Relaxed structures: amorphous Sb46Ge10Te44

A learned potential made each cell by melting and quenching, and DFT then relaxed it at 0 K.

A cell of the glass, with its volume free (10 Ge, 46 Sb and 44 Te atoms), relaxed in r2SCAN+rVV10:
100
Lattice="14.9747 0 0 0 14.9747 0 0 0 14.9747" pbc="T T T"
Sb 0.069 14.186 0.01
Te 8.181 7.915 0.33
Sb 4.544 12.479 0.42
Sb 8.008 10.74 0.742
Te 8.86 4.136 0.901
Te 6.904 14.24 0.879
Sb 1.95 1.255 0.951
Sb 10.851 8.303 1.351
Sb 11.461 5.428 1.759
Te 13.433 2.395 1.89
Sb 0.679 4.114 1.944
Ge 5.218 4.973 1.935
Te 3.406 6.839 2.205
Ge 1.026 12.754 2.213
Sb 12.45 12.525 2.411
Sb 13.543 9.813 2.488
Te 5.287 10.662 2.518
Sb 1.478 10.16 2.57
Te 3.204 14.219 2.641
Te 4.391 2.612 2.676
Te 14.187 6.401 3.012
Sb 10.15 2.111 3.107
Te 7.447 5.223 3.3
Te 9.414 9.516 3.539
Ge 2.328 3.695 4.235
Te 14.448 13.268 4.299
Te 8.449 13.903 4.27
Sb 7.578 1.762 4.387
Te 10.677 4.621 4.353
Ge 5.556 12.664 4.418
Ge 13.623 2.659 4.635
Sb 10.985 11.574 4.717
Ge 3.761 6.849 4.783
Te 1.1 1.447 4.914
Te 11.709 0.809 5.186
Te 5.857 8.307 5.211
Sb 13.396 10.086 5.402
Sb 0.039 5.243 5.583
Te 2.983 11.739 5.59
Te 1.534 7.937 5.748
Te 11.667 7.795 5.885
Sb 4.503 4.659 6.227
Te 6.968 11.247 6.308
Te 5.15 0.224 6.354
Te 8.664 2.2 6.983
Sb 7.945 13.797 7.171
Te 8.551 6.044 7.537
Sb 2.608 14.052 7.517
Sb 4.414 10.454 7.643
Sb 13.402 6.499 7.759
Sb 5.665 6.92 7.784
Te 10.412 12.225 8.013
Sb 5.986 2.27 8.113
Te 11.717 4.264 8.095
Te 2.375 4.85 8.069
Sb 9.494 8.73 8.066
Sb 12.756 0.065 8.224
Sb 14.621 2.354 8.322
Sb 2.572 7.681 8.46
Te 0.72 11.86 8.619
Te 13.106 9.844 9.499
Te 2.06 1.359 9.688
Sb 3.541 12.396 9.685
Te 7.043 9.237 9.836
Ge 14.261 13.622 9.93
Sb 8.517 4.421 10.003
Te 6.577 13.123 10.005
Te 10.971 1.007 10.258
Te 5.724 5.113 10.405
Sb 11.074 8.115 10.453
Sb 5.634 0.736 10.579
Sb 13.145 3.342 10.584
Sb 9.701 12.604 10.731
Te 0.07 5.503 10.846
Ge 0.733 14.898 11.43
Sb 14.969 8.919 11.488
Ge 6.763 7.262 11.609
Te 12.605 12.503 11.683
Te 3.238 7.799 11.776
Sb 9.28 9.986 11.956
Te 9.063 6.073 12.234
Sb 7.721 1.882 12.269
Ge 12.21 0.074 12.492
Sb 3.014 4.101 12.813
Sb 14.346 1.625 12.946
Sb 2.003 13.14 13.025
Te 6.226 10.966 13.298
Sb 8.389 14.186 13.308
Sb 13.77 5.362 13.358
Sb 3.541 1.28 13.537
Te 13.136 8.129 13.534
Sb 0.024 11.085 13.497
Te 10.642 2.911 13.726
Sb 5.272 8.234 13.654
Te 5.41 4.947 14.214
Te 10.506 11.38 14.336
Sb 1.386 5.673 14.592
Sb 10.698 0.277 14.685
Sb 6.097 2.036 14.722
Te 2.222 9.82 14.859

A cell of the glass, with its volume free (10 Ge, 46 Sb and 44 Te atoms), relaxed in r2SCAN+rVV10:
100
Lattice="15.0827 0 0 0 15.0827 0 0 0 15.0827" pbc="T T T"
Sb 5.756 7.729 0.162
Sb 1.625 9.56 0.23
Ge 10.557 3.171 0.267
Te 8.444 5.153 0.446
Te 4.714 10.343 0.399
Te 5.678 2.761 1.055
Sb 10.273 7.2 1.122
Sb 6.785 13.164 1.148
Te 8.333 9.303 1.166
Te 13.16 5.02 1.335
Te 0.919 12.538 1.446
Te 1.437 1.837 1.601
Sb 1.887 4.658 1.636
Sb 13.36 13.142 2.195
Sb 7.701 0.602 2.339
Sb 13.394 2.355 2.338
Ge 4.36 4.45 2.634
Te 9.53 13.366 2.671
Te 5.054 6.95 2.909
Te 10.444 2.317 3.012
Sb 1.327 8.594 3.043
Te 13.566 8.832 3.071
Sb 8.349 4.294 3.325
Sb 5.755 11.923 3.518
Sb 2.066 11.29 3.807
Te 9.448 6.833 3.894
Sb 4.28 14.271 4.236
Sb 12.771 11.216 4.3
Ge 14.573 14.316 4.332
Sb 1.484 1.223 4.456
Sb 0.027 5.911 4.536
Ge 8.046 12.603 4.708
Sb 6.43 0.964 4.948
Te 14.541 3.138 5.105
Sb 4.351 3.318 5.118
Te 8.808 10.219 5.494
Te 12.258 14.925 5.463
Sb 0.075 12.034 5.726
Te 4.375 9.386 5.805
Sb 2.37 5.46 6.096
Te 8.553 3.461 6.244
Sb 6.131 5.353 6.432
Ge 9.854 5.932 6.558
Te 11.982 4.418 6.845
Te 11.776 8.548 6.782
Te 3.82 13.335 6.844
Sb 8.422 14.202 6.813
Sb 13.878 6.609 7.273
Ge 4.061 7.195 7.254
Sb 6.735 9.83 7.45
Sb 10.544 12.163 7.632
Te 0.739 0.126 7.746
Sb 13.127 1.024 7.917
Te 4.44 1.738 8.126
Sb 6.319 12.699 8.106
Te 0.468 9.237 8.283
Te 1.075 4.705 8.529
Sb 6.201 3.915 8.957
Sb 2.026 11.596 9.414
Sb 1.938 2.088 9.474
Te 8.959 6.259 9.47
Sb 2.649 7.722 9.519
Sb 10.948 8.456 9.504
Sb 11.662 14.155 9.532
Te 9.01 10.89 9.632
Sb 11.299 4.243 9.915
Te 4.353 10.05 9.941
Te 9.01 1.421 10.115
Ge 5.879 14.731 10.114
Te 13.953 12.635 10.192
Te 13.139 6.384 10.287
Te 4.899 5.663 10.734
Te 13.806 2.368 10.764
Te 3.324 14.053 10.834
Sb 12.461 10.394 11.496
Sb 14.843 8.748 11.778
Sb 10.98 0.608 12.115
Te 5.254 1.967 12.057
Ge 7.936 2.971 12.092
Ge 8.621 6.518 12.231
Te 6.782 8.548 12.177
Sb 1.535 11.02 12.3
Te 7.084 13.472 12.286
Te 11.026 4.508 12.828
Sb 4.457 12.136 12.83
Sb 14.875 13.267 12.848
Te 10.671 8.293 12.999
Sb 14.753 2.33 13.417
Te 10.501 13.116 13.393
Sb 8.615 10.247 13.487
Sb 5.34 4.397 13.594
Sb 13.731 5.031 13.609
Te 3.069 7.43 13.81
Sb 2.443 4.675 13.869
Ge 6.08 0.283 14.079
Te 8.903 1.373 14.104
Sb 12.811 11.641 14.119
Te 14.129 8.552 14.571
Te 12.7 0.997 14.817
Te 3.908 13.904 15.004

A cell of the glass, with its volume free (10 Ge, 46 Sb and 44 Te atoms), relaxed in r2SCAN+rVV10:
100
Lattice="14.9937 0 0 0 14.9937 0 0 0 14.9937" pbc="T T T"
Te 3.909 5.704 0.108
Sb 12.54 3.176 0.734
Sb 14.088 11.989 0.898
Sb 1.652 8.503 0.992
Sb 4.675 11.077 1.051
Ge 2.6 14.161 1.126
Sb 9.694 2.787 1.253
Te 11.725 6.363 1.389
Te 7.621 6.886 1.535
Sb 0.922 1.113 1.627
Te 6.29 2.979 1.572
Sb 6.948 14.566 1.94
Sb 1.202 5.785 2.025
Ge 5.479 5.387 2.216
Te 10.469 13.855 2.239
Te 7.193 11.671 2.27
Te 14.655 9.692 2.547
Te 3.983 8.827 2.613
Te 11.106 9.854 2.753
Sb 14.351 14.035 2.959
Sb 3.525 12.783 3.22
Sb 9.683 5.699 3.366
Sb 13.603 5.91 3.494
Sb 2.763 1.804 3.791
Te 12.908 2.004 3.796
Ge 9.959 11.906 4.026
Sb 5.056 0.006 4.145
Ge 10.681 0.354 4.516
Ge 2.141 6.071 4.524
Sb 4.803 6.14 4.728
Te 7.481 8.618 4.713
Sb 1.098 12.578 4.688
Sb 10.225 8.182 4.845
Ge 7.383 11.338 5.077
Te 7.507 3.426 5.205
Sb 11.869 4.198 5.241
Sb 13.607 7.959 5.555
Te 4.487 11.04 5.579
Te 11.802 13.064 5.707
Te 1.111 4.063 5.833
Te 1.447 8.336 5.845
Sb 4.805 3.548 5.923
Te 7.954 14.303 5.918
Sb 1.972 0.001 5.99
Sb 13.804 5.444 7.141
Te 10.51 1.983 7.227
Te 14.594 0.597 7.322
Sb 4.89 13.202 7.464
Sb 7.648 1.635 7.635
Sb 5.69 8.952 7.74
Ge 9.909 13.487 7.665
Te 13.717 10.612 7.839
Te 9.109 10.883 7.751
Sb 7.748 5.699 8.091
Te 4.912 5.138 8.389
Te 10.991 6.257 8.363
Sb 2.289 12.224 8.498
Sb 1.755 7.131 8.677
Te 3.242 1.609 8.903
Sb 6.544 11.374 9.042
Sb 10.922 3.668 9.519
Ge 3.785 8.697 9.585
Sb 12.434 12.698 9.552
Sb 14.581 8.76 9.731
Te 14.559 3.524 9.772
Sb 7.631 8.005 9.774
Sb 1.217 14.606 9.861
Te 8.18 3.806 10.147
Te 6.944 14.766 10.076
Te 10.58 10.761 10.595
Sb 2.356 3.787 10.786
Ge 4.777 0.854 10.932
Sb 3.324 10.99 10.887
Te 10.874 14.956 11.137
Sb 5.295 7.091 11.212
Sb 12.223 7.52 11.193
Ge 13.572 5.182 11.606
Te 14.356 12.645 11.679
Te 2.003 6.943 11.965
Sb 0.795 10.052 12.012
Sb 13.265 1.262 12.131
Te 3.119 14.312 12.171
Te 5.237 3.108 12.316
Sb 7.581 10.317 12.25
Te 11.769 3.621 12.845
Te 9.583 6.753 12.903
Te 1.247 2.693 13.134
Te 11.492 10.908 13.375
Te 7.548 12.874 13.426
Te 5.511 8.825 13.554
Sb 0.114 5.718 13.687
Te 13.467 8.105 13.765
Sb 10.22 13.889 13.795
Te 8.702 1.414 14
Sb 9.357 9.262 14.274
Sb 8.139 4.76 14.632
Te 1.638 12.145 14.649
Te 12.997 0.369 14.839
Sb 3.857 2.765 14.783
Te 4.876 14.536 14.884

A cell of the glass, with its volume free (10 Ge, 46 Sb and 44 Te atoms), relaxed in r2SCAN+rVV10:
100
Lattice="14.9622 0 0 0 14.9622 0 0 0 14.9622" pbc="T T T"
Te 10.316 0.448 0.115
Te 12.629 5.751 0.089
Te 3.713 1.73 0.178
Sb 2.032 5.133 0.201
Te 0.73 11.154 0.197
Sb 5.004 6.58 0.343
Sb 2.207 13.72 0.306
Ge 7.721 0.541 0.465
Sb 3.502 9.09 0.69
Te 14.188 1.747 0.892
Sb 13.014 11.971 0.911
Sb 0.02 6.878 1.451
Ge 7.616 2.776 1.569
Te 7.457 7.499 1.631
Sb 10.937 7.938 1.724
Ge 10.009 12.295 1.654
Te 5.619 10.55 1.807
Sb 4.598 13.162 1.987
Ge 5.157 2.77 2.095
Te 7.744 13.701 2.389
Sb 1.021 0.109 2.568
Sb 13.147 9.612 2.649
Te 4.222 5.277 2.772
Sb 12.087 0.832 3.184
Te 2.428 8.291 3.222
Te 9.319 10.141 3.281
Sb 13.764 13.394 3.323
Te 12 4.613 3.647
Sb 1.036 10.729 3.71
Te 8.778 3.112 3.829
Te 1.218 3.601 4.073
Sb 6.734 6.399 4.09
Sb 14.461 5.87 4.182
Te 2.901 12.929 4.222
Te 4.692 1.368 4.264
Sb 11.655 10.918 4.824
Te 10.27 14.137 4.867
Sb 7.525 0.675 5.087
Sb 5.513 8.741 5.349
Sb 9.455 7.481 5.451
Te 13.705 1.272 5.646
Te 12.133 8.381 6.104
Sb 11.601 3.447 6.23
Te 6.315 13.037 6.272
Te 4.809 4.259 6.366
Sb 8.711 11.587 6.45
Sb 0.469 10.126 6.557
Te 1.502 7.418 6.748
Sb 1.946 3.755 6.872
Te 2.336 0.966 7.148
Sb 11.702 14.774 7.237
Te 9.356 5.269 7.265
Sb 7.702 9.003 7.255
Sb 4.61 7.023 7.498
Te 2.588 11.659 7.55
Te 13.446 12.566 7.497
Te 8.14 1.715 7.705
Te 13.402 4.891 7.862
Ge 7.24 14.381 8.843
Sb 11.385 6.693 8.872
Te 9.569 12.574 9.041
Sb 5.646 3.749 9.114
Ge 11.963 11.007 9.244
Sb 0.645 0.822 9.384
Sb 6.857 6.409 9.44
Te 5.501 11.151 9.405
Ge 1.225 7.192 9.462
Te 13.914 8.71 9.614
Sb 3.368 8.827 9.781
Te 4.888 0.527 9.974
Te 11.758 1.582 9.996
Te 3.044 4.548 9.964
Sb 1.361 12.819 10.01
Te 9.377 9.075 10.492
Ge 4.064 13.092 10.687
Sb 9.078 2.398 11.069
Sb 14.888 5.484 11.436
Sb 7.548 11.147 11.389
Te 10.936 5.436 11.46
Sb 4.853 6.972 11.486
Sb 2.36 1.928 11.58
Te 12.881 12.154 11.553
Te 8.501 14.652 11.601
Te 2.257 10.435 11.936
Sb 14.377 9.833 12.287
Sb 12.79 2.301 12.463
Ge 12.917 6.989 12.619
Sb 8.818 7.387 12.719
Sb 1.161 14.46 12.711
Te 6.822 3.695 12.919
Te 6.24 9.002 13.031
Sb 6.118 0.539 13.101
Te 1.616 7.113 13.136
Te 5.044 12.731 13.142
Sb 0.477 3.403 13.322
Ge 10.291 2.618 13.507
Sb 13.486 14.781 13.846
Sb 10.78 9.172 14.07
Te 8.857 11.156 14.519
Sb 8.744 4.51 14.784

A cell of the glass, with its volume free (10 Ge, 46 Sb and 44 Te atoms), relaxed in r2SCAN+rVV10:
100
Lattice="14.9441 0 0 0 14.9441 0 0 0 14.9441" pbc="T T T"
Ge 11.762 13.817 0.154
Te 8.122 4.567 0.356
Te 5.592 0.931 0.63
Sb 9.399 10.225 0.627
Ge 1.56 9.589 0.848
Ge 7.013 6.885 0.868
Sb 5.52 9.88 0.88
Te 9.528 0.14 1.094
Te 12.159 3.816 1.146
Te 4.381 6.777 1.121
Sb 14.651 13.349 1.225
Sb 0.068 1.279 1.336
Te 7.274 12.106 1.285
Te 2.394 12.125 1.719
Sb 14.56 5.057 2.015
Sb 10.521 5.976 2.043
Sb 5.553 3.38 2.069
Te 11.176 11.477 2.613
Te 8.233 8.337 2.74
Sb 2.458 0.613 2.914
Te 12.67 0.976 3.07
Sb 13.003 7.162 3.225
Ge 1.454 9.111 3.437
Sb 7.657 2.05 3.612
Te 5.752 13.794 3.753
Sb 3.74 10.503 3.859
Te 3.45 2.953 4.035
Te 2.056 6.622 4.107
Sb 13.854 13.501 4.082
Te 9.58 4.018 4.38
Ge 9.715 12.357 4.602
Te 5.884 5.937 4.687
Sb 7.153 11.528 4.755
Te 14.428 10.104 4.907
Sb 14.349 3.017 5.041
Te 9.987 0.044 5.179
Te 1.086 0.015 5.32
Te 12.898 5.481 5.506
Sb 8.347 6.072 6
Sb 4.854 8.287 5.962
Te 6.485 2.083 6.181
Sb 4.649 14.286 6.333
Te 11.244 11.182 6.395
Te 3.259 11.65 6.371
Sb 0.969 6.539 6.759
Te 1.44 3.786 6.997
Sb 12.473 13.899 7
Ge 12.897 1.782 7.064
Te 11.128 8.105 7.134
Sb 6.983 12.907 7.334
Sb 7.319 9.012 7.38
Sb 8.573 0.625 7.622
Sb 0.432 10.033 7.567
Te 10.55 2.934 7.782
Sb 4.755 4.68 7.759
Sb 3.495 7.229 8.296
Sb 14.911 12.797 8.366
Sb 7.568 4.772 8.513
Ge 13.126 8.974 8.678
Sb 5.658 10.911 8.936
Sb 9.802 11.282 9.075
Sb 10.993 6.051 9.18
Te 14.013 2.603 9.319
Sb 2.441 0.329 9.39
Te 10.748 13.991 9.368
Sb 6.944 7.3 9.726
Te 13.706 6.617 9.777
Te 5.033 1.218 10.106
Sb 2.966 12.552 10.222
Ge 4.465 3.811 10.286
Sb 11.432 2.013 10.473
Te 2.004 4.738 10.833
Te 9.542 8.011 10.767
Sb 12.066 10.302 10.764
Sb 13.572 12.737 10.858
Te 7.383 11.494 11.111
Te 1.212 9.057 11.197
Sb 4.04 8.691 11.649
Te 0.894 0.74 11.779
Te 8.431 1.357 11.952
Te 11.342 4.476 12.146
Te 5.915 4.601 12.341
Sb 1.002 11.812 12.306
Sb 4.708 13.072 12.498
Sb 0.524 3.588 12.976
Ge 9.318 6.277 13.028
Sb 13.657 8.227 13.025
Sb 3.639 6.141 13.25
Te 12.534 0.908 13.294
Te 10.356 12.325 13.315
Ge 4.145 1.761 13.457
Sb 3.644 10.635 13.749
Te 7.183 8.564 13.775
Sb 8.02 14.077 13.777
Sb 2.454 14.522 13.856
Sb 10.211 2.398 13.975
Te 0.484 6.423 14.519
Te 11.13 7.667 14.553
Te 2.562 3.425 14.909
Te 14.028 10.359 14.885

A cell of the glass, with its volume free (10 Ge, 46 Sb and 44 Te atoms), relaxed in r2SCAN+rVV10:
100
Lattice="15.0314 0 0 0 15.0314 0 0 0 15.0314" pbc="T T T"
Sb 10.268 11.342 0.05
Ge 12.647 14.359 0.386
Te 0.661 12.398 0.64
Te 2.984 8.905 0.661
Sb 3.427 11.66 1.021
Te 3.653 2.443 1.087
Te 6.541 5.911 1.247
Sb 3.807 5.228 1.423
Te 12.205 7.921 1.547
Sb 14.258 1.204 1.574
Te 6.518 10.683 1.588
Sb 9.567 8.957 1.671
Te 7.865 1.583 2.049
Te 0.454 6.341 2.088
Te 11.51 12.768 2.182
Sb 7.5 13.475 2.316
Ge 12.242 4.431 2.608
Sb 1.303 14.453 2.602
Ge 5.437 1.701 2.899
Sb 14.633 10.421 2.864
Te 9.697 5.019 3.089
Te 12.114 1.838 3.307
Sb 1.964 8.783 3.315
Te 4.958 14.197 3.308
Sb 1.062 3.921 3.602
Sb 13.179 6.692 4.077
Sb 3.542 5.221 4.343
Te 5.915 7.721 4.273
Te 10.087 10.058 4.28
Ge 0.254 12.606 4.3
Te 3.682 11.119 4.484
Ge 7.891 11.596 4.581
Te 2.254 1.287 5.16
Sb 9.527 3.146 5.162
Sb 4.73 2.748 5.27
Te 12.992 13.504 5.307
Sb 8.793 7.425 5.484
Te 14.259 9.172 5.563
Te 14.784 4.822 5.969
Ge 1.881 12.203 6.102
Te 8.842 13.585 6.185
Sb 14.112 0.968 6.3
Te 7.439 4.768 6.392
Te 11.459 6.925 6.617
Ge 1.077 7.249 6.575
Sb 4.537 8.597 6.561
Sb 6.726 10.445 6.801
Sb 11.384 4.151 7.228
Sb 2.904 14.294 7.471
Te 11.612 1.053 7.699
Sb 6.402 13.156 7.719
Sb 1.879 10.252 7.956
Sb 13.321 12.421 7.992
Sb 8.435 8.604 8.174
Te 10.959 10.483 8.201
Te 3.271 5.113 8.429
Ge 10.739 13.249 8.585
Sb 5.931 7.048 8.722
Sb 0.252 14.729 8.667
Sb 8.6 1.467 8.834
Sb 1.611 2.586 8.787
Sb 8.937 4.351 8.819
Te 14.576 7.472 8.862
Te 5.794 1.683 8.987
Te 3.552 12.046 9.347
Sb 14.256 4.04 9.585
Sb 14.78 10.444 10.01
Sb 13.249 1.417 10.339
Te 7.405 13.133 10.388
Sb 1.879 6.962 10.599
Sb 4.807 4.226 10.71
Te 5.164 8.929 10.687
Sb 4.942 14.689 10.827
Sb 11.793 10.123 11.053
Sb 11.921 7.176 11.269
Te 2.828 2.172 11.357
Te 10.972 3.03 11.43
Te 11.234 13.597 11.382
Sb 9.145 0.737 11.668
Te 0.346 12.944 11.754
Te 9.075 9.936 12.01
Sb 0.498 4.825 12.055
Sb 8.001 5.887 12.24
Te 0.879 9.21 12.368
Te 6.681 2.543 12.868
Te 3.73 5.802 12.977
Te 14.446 1.359 13.112
Sb 5.877 7.645 13.144
Sb 14.055 7.055 13.21
Te 3.852 12.05 13.22
Ge 13.186 13.115 13.208
Sb 9.969 7.611 13.388
Sb 5.27 0.174 13.717
Ge 12.224 2.572 13.76
Sb 6.485 11.08 13.779
Te 12.771 10.554 14.03
Te 7.637 13.686 14.147
Sb 8.146 4.193 14.676
Te 10.565 0.841 14.784
Te 12.152 4.917 14.904
